Relaxed structures from a DFT study of an ordered alloy with Si on 1 of 8 N sites in AlN (P63mc); wurtzite structure, neutral Al8N7Si cell of symmetry P3m1, in shear on (10-10) along [-12-10]

They can include metastable forms, forms that only their symmetry keeps from distorting, and reference structures, such as a clean host or a free molecule. Many lattices were held, and may come from another functional.

The crystal with its guest (Al8N7Si), relaxed in r2SCAN with the lattice free:
{"group": "P3m1", "cell": {"a": 6.408, "c": 5.201}, "sites": [["Al", "1a", 0, 0, 0.1101], ["Al", "1b", "1/3", "2/3", 0.489], ["Al", "3d", 0.3736, 0.1868, 0.479], ["Al", "3d", 0.5002, 0.0005, 0.9891], ["N", "1b", "1/3", "2/3", 0.111], ["N", "3d", 0.0023, 0.5011, 0.6163], ["N", "3d", 0.3539, 0.1769, 0.1215], ["Si", "1a", 0, 0, 0.6563]]}

The crystal with its guest (8 Al, 7 N and 1 Si atoms), relaxed in r2SCAN with its shear strain held at 1.4% and its other strains free:
16
Lattice="0.0042 5.2007 0 -3.1271 0.0003 5.547 3.2825 0.0003 5.547" pbc="T T T"
Al -0.165 2.71 1.949
N -0.068 4.57 1.901
Al 0.048 0.055 3.694
N 0.064 1.996 3.699
Al -1.558 2.71 4.4
N -1.544 4.569 4.509
Al 1.661 2.658 4.623
N 1.661 4.623 4.622
Al 1.695 0.057 6.474
Si -1.481 1.788 6.472
N 1.703 1.996 6.459
Al -1.497 4.629 6.472
Al 0.301 2.71 7.518
N 0.207 4.569 7.458
Al 0.13 0.059 9.246
N 0.12 1.995 9.257

The crystal with its guest (8 Al, 7 N and 1 Si atoms), relaxed in r2SCAN with its shear strain held at 3.5% and its other strains free:
16
Lattice="0.0096 5.2 0 -3.0135 0.0006 5.5403 3.4019 0.0006 5.5403" pbc="T T T"
Al -0.122 2.709 1.927
N -0.023 4.57 1.891
Al 0.122 0.053 3.687
N 0.144 1.996 3.688
Al -1.492 2.709 4.397
N -1.46 4.569 4.505
Al 1.749 2.657 4.618
N 1.748 4.623 4.617
Al 1.837 0.059 6.467
Si -1.303 1.789 6.464
N 1.855 1.996 6.451
Al -1.342 4.629 6.465
Al 0.463 2.71 7.521
N 0.369 4.568 7.457
Al 0.322 0.06 9.239
N 0.316 1.994 9.253

The crystal with its guest (8 Al, 7 N and 1 Si atoms), relaxed in r2SCAN with its shear strain held at 7% and its other strains free:
16
Lattice="0.0195 5.1958 0 -2.8184 -0.0013 5.5384 3.5953 -0.0013 5.5384" pbc="T T T"
Al -0.045 2.703 1.901
N 0.052 4.567 1.882
Al 0.247 0.049 3.68
N 0.279 1.994 3.674
Al -1.369 2.705 4.399
N -1.316 4.563 4.505
Al 1.894 2.653 4.624
N 1.893 4.617 4.623
Si -1.009 1.791 6.447
N 2.109 1.992 6.45
Al 2.07 0.057 6.468
Al -1.083 4.626 6.458
Al 0.733 2.707 7.534
N 0.635 4.562 7.469
Al 0.641 0.056 9.242
N 0.642 1.987 9.257

The crystal with its guest (8 Al, 7 N and 1 Si atoms), relaxed in r2SCAN with its shear strain held at 10.5% and its other strains free:
16
Lattice="0.0292 5.1891 0 -2.6156 -0.0071 5.547 3.781 -0.0071 5.547" pbc="T T T"
Al 0.039 2.691 1.885
N 0.127 4.56 1.882
Al 0.371 0.042 3.682
N 0.418 1.988 3.666
Al -1.237 2.696 4.406
N -1.172 4.552 4.515
Al 2.035 2.644 4.645
N 2.032 4.605 4.646
Si -0.714 1.788 6.424
Al 2.299 0.052 6.484
N 2.362 1.984 6.462
Al -0.824 4.616 6.459
N 0.896 4.549 7.499
Al 1.002 2.698 7.559
Al 0.957 0.044 9.262
N 0.966 1.971 9.274

The crystal with its guest (8 Al, 7 N and 1 Si atoms), relaxed in r2SCAN with its shear strain held at 14% and its other strains free:
16
Lattice="0.038 5.1789 0 -2.4027 -0.019 5.5701 3.9565 -0.019 5.5701" pbc="T T T"
Al 0.132 2.672 1.882
N 0.206 4.545 1.893
Al 0.495 0.033 3.693
N 0.558 1.976 3.663
Al -1.095 2.684 4.421
N -1.026 4.537 4.538
Al 2.166 2.627 4.689
N 2.164 4.585 4.688
Si -0.418 1.78 6.397
Al 2.525 0.035 6.52
N 2.614 1.964 6.495
Al -0.561 4.599 6.47
Al 1.267 2.678 7.603
N 1.152 4.526 7.552
Al 1.27 0.022 9.308
N 1.287 1.947 9.311

The crystal with its guest (8 Al, 7 N and 1 Si atoms), relaxed in r2SCAN with its shear strain held at 17.5% and its other strains free:
16
Lattice="0.0446 5.165 0 -2.1847 -0.0292 5.5978 4.1269 -0.0292 5.5978" pbc="T T T"
Al 0.227 2.651 1.881
N 0.286 4.527 1.907
Al 0.62 0.024 3.704
N 0.695 1.963 3.659
Al -0.954 2.671 4.438
N -0.882 4.52 4.565
Al 2.29 2.609 4.744
N 2.289 4.563 4.74
Si -0.12 1.775 6.363
N 2.867 1.944 6.537
Al -0.292 4.582 6.482
Al 2.754 0.021 6.563
N 1.405 4.503 7.614
Al 1.53 2.657 7.653
Al 1.581 0.002 9.361
N 1.6 1.923 9.354

The crystal with its guest (8 Al, 7 N and 1 Si atoms), relaxed in r2SCAN with its shear strain held at 21% and its other strains free:
16
Lattice="0.0456 5.1482 0 -1.9662 -0.0399 5.6228 4.2968 -0.0399 5.6228" pbc="T T T"
Al 0.321 2.631 1.882
N 0.367 4.508 1.915
Al 0.744 0.014 3.707
N 0.824 1.95 3.652
Al -0.82 2.658 4.454
N -0.742 4.502 4.591
Al 2.407 2.587 4.804
N 2.407 4.539 4.791
Si 0.17 1.771 6.318
Al -0.019 4.561 6.486
Al 2.989 0.006 6.604
N 3.121 1.922 6.583
Al 1.788 2.628 7.699
N 1.657 4.474 7.671
Al 1.89 -0.019 9.409
N 1.907 1.898 9.398

The crystal with its guest (8 Al, 7 N and 1 Si atoms), relaxed in r2SCAN with its shear strain held at 24.5% and its other strains free:
16
Lattice="0.0435 5.1321 0 -1.7499 -0.0493 5.6433 4.469 -0.0493 5.6433" pbc="T T T"
Al 0.408 2.616 1.889
N 0.452 4.492 1.921
N 0.947 1.937 3.646
Al 0.865 0.005 3.703
Al -0.692 2.643 4.473
N -0.609 4.485 4.612
N 2.524 4.517 4.84
Al 2.532 2.571 4.858
Si 0.441 1.767 6.273
Al 0.26 4.538 6.481
Al 3.237 -0.007 6.639
N 3.377 1.903 6.628
Al 2.042 2.6 7.733
N 1.91 4.447 7.718
Al 2.196 -0.038 9.449
N 2.209 1.875 9.431

The crystal with its guest (8 Al, 7 N and 1 Si atoms), relaxed in r2SCAN with its shear strain held at 28.88% and its other strains free:
16
Lattice="0.0261 5.1209 0 -1.4763 -0.0526 5.6697 4.6815 -0.0526 5.6697" pbc="T T T"
Al 0.499 2.621 1.91
N 0.569 4.488 1.928
N 1.073 1.935 3.644
Al 0.993 0.009 3.696
Al -0.541 2.631 4.518
N -0.477 4.476 4.64
Al 2.676 2.568 4.897
N 2.623 4.503 4.889
Si 0.748 1.765 6.251
Al 0.649 4.514 6.474
Al 3.592 -0.009 6.685
N 3.692 1.894 6.675
Al 2.362 2.575 7.776
N 2.244 4.426 7.766
Al 2.567 -0.049 9.493
N 2.583 1.861 9.474

The crystal with its guest (8 Al, 7 N and 1 Si atoms), relaxed in r2SCAN with its shear strain held at 26.65% and its other strains free:
16
Lattice="0.0387 5.1244 0 -1.6154 -0.0519 5.6581 4.5732 -0.0519 5.6581" pbc="T T T"
Al 0.454 2.613 1.897
N 0.506 4.486 1.925
N 1.014 1.934 3.643
Al 0.933 0.005 3.698
Al -0.613 2.636 4.492
N -0.534 4.478 4.627
Al 2.607 2.567 4.885
N 2.585 4.508 4.869
Si 0.597 1.766 6.258
Al 0.443 4.525 6.479
Al 3.401 -0.01 6.663
N 3.53 1.895 6.656
N 2.07 4.435 7.747
Al 2.199 2.587 7.759
Al 2.383 -0.045 9.475
N 2.396 1.867 9.457

The crystal with its guest (8 Al, 7 N and 1 Si atoms), relaxed in r2SCAN with its shear strain held at 27.39% and its other strains free:
16
Lattice="0.0357 5.1225 0 -1.5694 -0.0532 5.6628 4.6092 -0.0532 5.6628" pbc="T T T"
Al 0.469 2.614 1.899
N 0.524 4.485 1.925
N 1.037 1.933 3.642
Al 0.956 0.005 3.697
Al -0.586 2.633 4.5
N -0.51 4.476 4.631
Al 2.633 2.566 4.892
N 2.603 4.505 4.878
Si 0.649 1.765 6.255
Al 0.506 4.52 6.478
Al 3.459 -0.012 6.671
N 3.582 1.893 6.665
Al 2.252 2.582 7.767
N 2.124 4.431 7.756
Al 2.447 -0.048 9.483
N 2.46 1.863 9.465

The crystal with its guest (8 Al, 7 N and 1 Si atoms), relaxed in r2SCAN with its shear strain held at 28% and its other strains free:
16
Lattice="0.0328 5.1212 0 -1.5314 -0.0546 5.6658 4.6389 -0.0546 5.6658" pbc="T T T"
Al 0.483 2.615 1.904
N 0.542 4.485 1.926
N 1.053 1.932 3.644
Al 0.972 0.005 3.697
Al -0.567 2.631 4.508
N -0.495 4.475 4.634
Al 2.651 2.566 4.894
N 2.615 4.503 4.883
Si 0.69 1.763 6.252
Al 0.563 4.516 6.477
Al 3.511 -0.013 6.677
N 3.627 1.89 6.671
Al 2.298 2.577 7.77
N 2.173 4.426 7.76
Al 2.497 -0.051 9.487
N 2.511 1.86 9.469

The crystal with its guest (Al8N7Si), relaxed in PBEsol with the lattice free:
{"group": "P3m1", "cell": {"a": 6.413, "c": 5.217}, "sites": [["Al", "1b", "1/3", "2/3", 0.8866], ["Al", "1c", "2/3", "1/3", 0.512], ["Al", "3d", 0.1463, 0.2927, 0.5213], ["Al", "3d", 0.3333, 0.1666, 0.0118], ["N", "1c", "2/3", "1/3", 0.8892], ["N", "3d", 0.1565, 0.313, 0.8793], ["N", "3d", 0.3365, 0.1682, 0.3836], ["Si", "1b", "1/3", "2/3", 0.3403]]}

The crystal with its guest (8 Al, 7 N and 1 Si atoms), relaxed in PBEsol with its shear strain held at 1.4% and its other strains free:
16
Lattice="0.0043 5.2165 0 -3.1292 0 5.5529 3.2847 0 5.5529" pbc="T T T"
N -0.067 4.588 1.902
Al -0.165 2.719 1.952
Al 0.05 0.06 3.699
N 0.068 2.001 3.705
Al -1.559 2.719 4.402
N -1.546 4.587 4.515
Al 1.661 2.671 4.628
N 1.662 4.639 4.628
Al 1.697 0.062 6.479
Si -1.481 1.776 6.478
N 1.704 2.001 6.461
Al -1.498 4.625 6.478
Al 0.303 2.72 7.527
N 0.206 4.587 7.466
Al 0.128 0.063 9.257
N 0.115 2 9.269

The crystal with its guest (8 Al, 7 N and 1 Si atoms), relaxed in PBEsol with its shear strain held at 3.5% and its other strains free:
16
Lattice="0.0129 5.2157 0 -3.0138 -0.0003 5.5491 3.4026 -0.0003 5.5491" pbc="T T T"
Al -0.119 2.717 1.933
N -0.02 4.588 1.894
Al 0.125 0.058 3.694
N 0.15 2.002 3.695
Al -1.489 2.718 4.401
N -1.458 4.586 4.513
Al 1.747 2.67 4.626
N 1.75 4.637 4.626
Al 1.837 0.062 6.475
Si -1.299 1.776 6.471
N 1.858 2 6.457
Al -1.338 4.625 6.474
Al 0.468 2.72 7.535
N 0.369 4.585 7.469
Al 0.32 0.063 9.255
N 0.312 1.998 9.27

The crystal with its guest (8 Al, 7 N and 1 Si atoms), relaxed in PBEsol with its shear strain held at 7% and its other strains free:
16
Lattice="0.0258 5.2113 0 -2.8146 -0.0047 5.5531 3.5922 -0.0047 5.5531" pbc="T T T"
Al -0.035 2.708 1.911
N 0.059 4.583 1.888
Al 0.249 0.052 3.691
N 0.287 1.998 3.682
Al -1.363 2.712 4.405
N -1.311 4.578 4.518
Al 1.888 2.663 4.64
N 1.893 4.629 4.639
Al 2.069 0.057 6.484
Si -0.996 1.775 6.453
N 2.112 1.994 6.463
Al -1.073 4.619 6.472
N 0.636 4.575 7.491
Al 0.739 2.714 7.561
Al 0.637 0.055 9.269
N 0.637 1.985 9.285

The crystal with its guest (8 Al, 7 N and 1 Si atoms), relaxed in PBEsol with its shear strain held at 10.5% and its other strains free:
16
Lattice="0.0385 5.204 0 -2.611 -0.0138 5.5616 3.7774 -0.0138 5.5616" pbc="T T T"
Al 0.054 2.694 1.893
N 0.139 4.574 1.888
Al 0.374 0.043 3.693
N 0.426 1.99 3.673
Al -1.232 2.702 4.411
N -1.165 4.566 4.527
Al 2.025 2.65 4.664
N 2.032 4.614 4.663
Si -0.695 1.769 6.423
Al 2.299 0.046 6.501
N 2.369 1.98 6.477
Al -0.807 4.606 6.471
N 0.899 4.558 7.521
Al 1.009 2.7 7.586
Al 0.952 0.038 9.29
N 0.96 1.965 9.302

The crystal with its guest (8 Al, 7 N and 1 Si atoms), relaxed in PBEsol with its shear strain held at 14% and its other strains free:
16
Lattice="0.0511 5.1926 0 -2.398 -0.0273 5.5831 3.9531 -0.0273 5.5831" pbc="T T T"
Al 0.153 2.672 1.888
N 0.222 4.557 1.898
Al 0.498 0.032 3.703
N 0.567 1.977 3.669
Al -1.094 2.69 4.424
N -1.018 4.548 4.549
Al 2.156 2.63 4.709
N 2.165 4.592 4.706
Si -0.39 1.759 6.388
Al 2.526 0.028 6.536
N 2.625 1.959 6.509
Al -0.537 4.587 6.479
Al 1.276 2.676 7.628
N 1.158 4.532 7.573
Al 1.264 0.012 9.334
N 1.279 1.936 9.336

The crystal with its guest (8 Al, 7 N and 1 Si atoms), relaxed in PBEsol with its shear strain held at 17.5% and its other strains free:
16
Lattice="0.059 5.1772 0 -2.1797 -0.0408 5.6095 4.1236 -0.0408 5.6095" pbc="T T T"
Al 0.251 2.649 1.887
N 0.305 4.536 1.911
Al 0.624 0.019 3.713
N 0.704 1.962 3.666
Al -0.955 2.674 4.44
N -0.873 4.528 4.577
Al 2.279 2.607 4.765
N 2.291 4.566 4.758
Si -0.091 1.751 6.349
Al -0.263 4.566 6.488
Al 2.757 0.009 6.579
N 2.88 1.935 6.551
N 1.412 4.502 7.633
Al 1.537 2.649 7.674
Al 1.575 -0.013 9.385
N 1.592 1.907 9.377

The crystal with its guest (8 Al, 7 N and 1 Si atoms), relaxed in PBEsol with its shear strain held at 21% and its other strains free:
16
Lattice="0.0613 5.1597 0 -1.9611 -0.0499 5.6341 4.2938 -0.0499 5.6341" pbc="T T T"
Al 0.342 2.631 1.89
N 0.387 4.518 1.919
Al 0.749 0.009 3.715
N 0.835 1.95 3.661
Al -0.82 2.66 4.459
N -0.731 4.511 4.604
Al 2.4 2.587 4.822
N 2.41 4.542 4.809
Si 0.195 1.748 6.306
Al 0.013 4.546 6.491
Al 2.994 -0.005 6.617
N 3.134 1.916 6.595
Al 1.794 2.622 7.719
N 1.664 4.476 7.688
Al 1.885 -0.032 9.432
N 1.901 1.883 9.418

The crystal with its guest (8 Al, 7 N and 1 Si atoms), relaxed in PBEsol with its shear strain held at 24.5% and its other strains free:
16
Lattice="0.0553 5.1434 0 -1.7425 -0.0578 5.6582 4.464 -0.0578 5.6582" pbc="T T T"
Al 0.419 2.618 1.901
N 0.467 4.503 1.927
Al 0.872 0.003 3.711
N 0.958 1.941 3.657
Al -0.688 2.645 4.486
N -0.598 4.495 4.63
Al 2.526 2.572 4.873
N 2.522 4.522 4.859
Si 0.458 1.743 6.276
Al 0.291 4.521 6.487
N 3.38 1.899 6.637
Al 3.243 -0.017 6.653
N 1.915 4.45 7.739
Al 2.045 2.595 7.761
Al 2.196 -0.049 9.475
N 2.209 1.862 9.458

The crystal with its guest (8 Al, 7 N and 1 Si atoms), relaxed in PBEsol with its shear strain held at 28% and its other strains free:
16
Lattice="0.0419 5.1321 0 -1.5214 -0.0593 5.6827 4.6317 -0.0593 5.6827" pbc="T T T"
Al 0.487 2.621 1.921
N 0.549 4.499 1.933
Al 0.983 0.007 3.706
N 1.068 1.94 3.655
Al -0.555 2.634 4.527
N -0.481 4.487 4.661
Al 2.648 2.568 4.908
N 2.61 4.511 4.905
Si 0.7 1.741 6.27
Al 0.585 4.501 6.483
Al 3.511 -0.019 6.686
N 3.625 1.895 6.673
Al 2.294 2.577 7.802
N 2.174 4.434 7.783
Al 2.502 -0.058 9.515
N 2.519 1.852 9.496

The crystal with its guest (8 Al, 7 N and 1 Si atoms), relaxed in PBEsol with its shear strain held at 28.88% and its other strains free:
16
Lattice="0.029 5.1311 0 -1.4681 -0.0583 5.6795 4.6761 -0.0583 5.6795" pbc="T T T"
Al 0.507 2.627 1.937
N 0.581 4.502 1.939
Al 0.993 0.01 3.711
N 1.075 1.943 3.667
Al -0.553 2.632 4.55
N -0.487 4.488 4.669
Al 2.658 2.569 4.89
N 2.602 4.511 4.893
Si 0.754 1.74 6.265
Al 0.677 4.497 6.477
Al 3.614 -0.017 6.678
N 3.703 1.898 6.662
Al 2.371 2.573 7.783
N 2.256 4.432 7.767
Al 2.563 -0.058 9.501
N 2.581 1.851 9.481

The crystal with its guest (8 Al, 7 N and 1 Si atoms), relaxed in PBEsol with its shear strain held at 28.44% and its other strains free:
16
Lattice="0.0351 5.1315 0 -1.4941 -0.0578 5.6814 4.6532 -0.0578 5.6814" pbc="T T T"
Al 0.494 2.625 1.927
N 0.564 4.501 1.934
Al 0.99 0.009 3.707
N 1.075 1.943 3.659
Al -0.55 2.634 4.536
N -0.481 4.488 4.664
Al 2.654 2.568 4.902
N 2.607 4.512 4.901
Si 0.726 1.741 6.269
Al 0.63 4.499 6.479
Al 3.559 -0.016 6.683
N 3.66 1.898 6.668
Al 2.329 2.576 7.795
N 2.213 4.434 7.777
Al 2.534 -0.057 9.51
N 2.552 1.853 9.49

The crystal with its guest (8 Al, 7 N and 1 Si atoms), relaxed in PBEsol with its shear strain held at 26.51% and its other strains free:
16
Lattice="0.0492 5.1355 0 -1.6157 -0.0592 5.6725 4.5604 -0.0592 5.6725" pbc="T T T"
Al 0.458 2.618 1.912
N 0.513 4.499 1.93
Al 0.938 0.004 3.708
N 1.024 1.939 3.656
Al -0.61 2.638 4.508
N -0.527 4.489 4.647
Al 2.597 2.568 4.896
N 2.577 4.515 4.886
Si 0.598 1.742 6.271
Al 0.458 4.508 6.485
Al 3.393 -0.019 6.673
N 3.52 1.895 6.66
Al 2.188 2.584 7.785
N 2.062 4.44 7.766
Al 2.374 -0.055 9.499
N 2.388 1.856 9.481

The crystal with its guest (Al8N7Si), relaxed in RPBE with the lattice free:
{"group": "P3m1", "cell": {"a": 6.49, "c": 5.274}, "sites": [["Al", "1a", 0, 0, 0.4885], ["Al", "1c", "2/3", "1/3", 0.1087], ["Al", "3d", 0.0404, 0.5202, 0.479], ["Al", "3d", 0.1669, 0.3337, 0.989], ["N", "1a", 0, 0, 0.1112], ["N", "3d", 0.0203, 0.5102, 0.1214], ["N", "3d", 0.1653, 0.3306, 0.6169], ["Si", "1c", "2/3", "1/3", 0.6567]]}

The crystal with its guest (8 Al, 7 N and 1 Si atoms), relaxed in RPBE with its shear strain held at 1.4% and its other strains free:
16
Lattice="0.0032 5.2734 0 -3.1666 0.0001 5.6189 3.324 0.0001 5.6189" pbc="T T T"
N -0.069 4.634 1.925
Al -0.167 2.747 1.975
Al 0.049 0.056 3.743
N 0.067 2.02 3.749
Al -1.578 2.747 4.456
N -1.565 4.633 4.569
Al 1.682 2.698 4.683
N 1.681 4.688 4.683
N 1.724 2.021 6.54
Al 1.716 0.058 6.558
Si -1.5 1.81 6.555
Al -1.518 4.7 6.555
Al 0.305 2.748 7.616
N 0.207 4.633 7.554
Al 0.132 0.06 9.366
N 0.119 2.02 9.378

The crystal with its guest (8 Al, 7 N and 1 Si atoms), relaxed in RPBE with its shear strain held at 3.5% and its other strains free:
16
Lattice="0.0101 5.2726 0 -3.0502 -0.0001 5.6146 3.4436 -0.0001 5.6146" pbc="T T T"
N -0.023 4.634 1.916
Al -0.122 2.746 1.955
Al 0.124 0.054 3.737
N 0.15 2.021 3.738
Al -1.508 2.747 4.454
N -1.478 4.632 4.566
Al 1.771 2.697 4.681
N 1.771 4.687 4.68
Si -1.318 1.811 6.548
N 1.879 2.02 6.535
Al 1.858 0.059 6.554
Al -1.36 4.7 6.55
Al 0.47 2.747 7.622
N 0.371 4.631 7.556
Al 0.325 0.06 9.362
N 0.318 2.018 9.378

The crystal with its guest (8 Al, 7 N and 1 Si atoms), relaxed in RPBE with its shear strain held at 7% and its other strains free:
16
Lattice="0.0208 5.2686 0 -2.8509 -0.003 5.6155 3.6377 -0.003 5.6155" pbc="T T T"
Al -0.041 2.739 1.931
N 0.053 4.631 1.91
Al 0.249 0.049 3.733
N 0.289 2.018 3.725
Al -1.381 2.741 4.457
N -1.331 4.625 4.569
Al 1.917 2.692 4.69
N 1.916 4.68 4.689
Si -1.017 1.812 6.531
N 2.136 2.016 6.538
Al -1.098 4.696 6.546
Al 2.091 0.056 6.558
Al 0.743 2.743 7.641
N 0.64 4.624 7.573
Al 0.647 0.054 9.37
N 0.649 2.009 9.387

The crystal with its guest (8 Al, 7 N and 1 Si atoms), relaxed in RPBE with its shear strain held at 10.5% and its other strains free:
16
Lattice="0.0312 5.2618 0 -2.6461 -0.0109 5.6235 3.8263 -0.0109 5.6235" pbc="T T T"
Al 0.045 2.727 1.914
N 0.131 4.622 1.91
Al 0.375 0.042 3.735
N 0.429 2.01 3.715
Al -1.248 2.732 4.464
N -1.185 4.614 4.578
Al 2.059 2.681 4.713
N 2.058 4.666 4.711
Si -0.716 1.807 6.505
Al -0.836 4.685 6.546
Al 2.322 0.047 6.574
N 2.394 2.004 6.55
N 0.904 4.608 7.603
Al 1.016 2.731 7.666
Al 0.966 0.039 9.39
N 0.977 1.991 9.403

The crystal with its guest (8 Al, 7 N and 1 Si atoms), relaxed in RPBE with its shear strain held at 14% and its other strains free:
16
Lattice="0.0424 5.2517 0 -2.4313 -0.0226 5.6451 4.005 -0.0226 5.6451" pbc="T T T"
Al 0.141 2.708 1.908
N 0.212 4.607 1.92
Al 0.499 0.033 3.746
N 0.571 1.997 3.711
Al -1.105 2.72 4.477
N -1.037 4.597 4.6
Al 2.194 2.664 4.755
N 2.194 4.645 4.753
Si -0.412 1.798 6.475
Al 2.55 0.033 6.608
N 2.652 1.985 6.582
Al -0.567 4.668 6.556
Al 1.287 2.711 7.707
N 1.166 4.585 7.655
Al 1.283 0.016 9.433
N 1.302 1.966 9.437

The crystal with its guest (8 Al, 7 N and 1 Si atoms), relaxed in RPBE with its shear strain held at 17.5% and its other strains free:
16
Lattice="0.0504 5.2378 0 -2.2111 -0.0347 5.6727 4.1781 -0.0347 5.6727" pbc="T T T"
Al 0.239 2.687 1.906
N 0.294 4.589 1.933
N 0.71 1.984 3.706
Al 0.625 0.022 3.758
Al -0.961 2.706 4.493
N -0.89 4.579 4.628
Al 2.321 2.644 4.809
N 2.323 4.621 4.805
Si -0.11 1.791 6.439
N 2.909 1.963 6.625
Al -0.294 4.649 6.568
Al 2.78 0.017 6.651
N 1.424 4.558 7.717
Al 1.553 2.687 7.756
Al 1.598 -0.007 9.487
N 1.621 1.939 9.481

The crystal with its guest (8 Al, 7 N and 1 Si atoms), relaxed in RPBE with its shear strain held at 21% and its other strains free:
16
Lattice="0.0522 5.2209 0 -1.9901 -0.0457 5.6994 4.3506 -0.0457 5.6994" pbc="T T T"
Al 0.332 2.667 1.908
N 0.376 4.569 1.942
N 0.842 1.97 3.7
Al 0.75 0.012 3.762
Al -0.824 2.691 4.511
N -0.747 4.56 4.655
Al 2.442 2.624 4.869
N 2.444 4.597 4.857
Si 0.183 1.786 6.397
Al -0.018 4.627 6.575
Al 3.018 0.002 6.694
N 3.165 1.94 6.673
Al 1.815 2.66 7.805
N 1.68 4.53 7.777
Al 1.912 -0.028 9.539
N 1.932 1.914 9.526

The crystal with its guest (8 Al, 7 N and 1 Si atoms), relaxed in RPBE with its shear strain held at 24.5% and its other strains free:
16
Lattice="0.0495 5.2049 0 -1.7703 -0.0543 5.7241 4.5242 -0.0543 5.7241" pbc="T T T"
Al 0.418 2.653 1.914
N 0.462 4.553 1.949
N 0.964 1.958 3.691
Al 0.872 0.005 3.757
Al -0.692 2.677 4.533
N -0.611 4.543 4.678
Al 2.567 2.609 4.927
N 2.562 4.576 4.91
Si 0.458 1.783 6.357
Al 0.265 4.603 6.573
Al 3.27 -0.01 6.736
N 3.421 1.921 6.724
Al 2.074 2.632 7.85
N 1.937 4.503 7.831
Al 2.223 -0.046 9.586
N 2.24 1.892 9.57

The crystal with its guest (8 Al, 7 N and 1 Si atoms), relaxed in RPBE with its shear strain held at 28% and its other strains free:
16
Lattice="0.0416 5.1936 0 -1.5499 -0.0609 5.7514 4.6972 -0.0609 5.7514" pbc="T T T"
Al 0.495 2.648 1.93
N 0.551 4.544 1.953
Al 0.98 0.004 3.749
N 1.073 1.951 3.685
Al -0.56 2.664 4.566
N -0.488 4.531 4.703
Al 2.695 2.604 4.972
N 2.663 4.56 4.961
Si 0.713 1.779 6.339
Al 0.564 4.58 6.573
Al 3.539 -0.019 6.78
N 3.674 1.906 6.778
Al 2.332 2.608 7.899
N 2.201 4.481 7.884
Al 2.53 -0.061 9.635
N 2.548 1.875 9.618

The crystal with its guest (8 Al, 7 N and 1 Si atoms), relaxed in RPBE with its shear strain held at 28.44% and its other strains free:
16
Lattice="0.0361 5.1935 0 -1.5214 -0.0613 5.7535 4.7181 -0.0613 5.7535" pbc="T T T"
Al 0.503 2.652 1.934
N 0.566 4.546 1.954
N 1.081 1.952 3.688
Al 0.99 0.006 3.751
Al -0.549 2.663 4.573
N -0.484 4.531 4.705
Al 2.702 2.605 4.969
N 2.661 4.56 4.961
Si 0.74 1.777 6.34
Al 0.612 4.577 6.574
Al 3.586 -0.018 6.786
N 3.707 1.906 6.78
Al 2.365 2.604 7.9
N 2.239 4.479 7.884
Al 2.564 -0.063 9.637
N 2.582 1.873 9.619

The crystal with its guest (8 Al, 7 N and 1 Si atoms), relaxed in RPBE with its shear strain held at 26.59% and its other strains free:
16
Lattice="0.0455 5.1967 0 -1.6384 -0.0594 5.741 4.6272 -0.0594 5.741" pbc="T T T"
Al 0.464 2.648 1.923
N 0.514 4.546 1.952
N 1.031 1.953 3.688
Al 0.939 0.004 3.753
Al -0.612 2.668 4.551
N -0.535 4.535 4.692
N 2.625 4.565 4.941
Al 2.643 2.604 4.955
Si 0.611 1.779 6.346
Al 0.443 4.587 6.575
Al 3.428 -0.017 6.763
N 3.571 1.909 6.758
Al 2.228 2.615 7.88
N 2.093 4.488 7.864
Al 2.408 -0.057 9.616
N 2.424 1.88 9.599
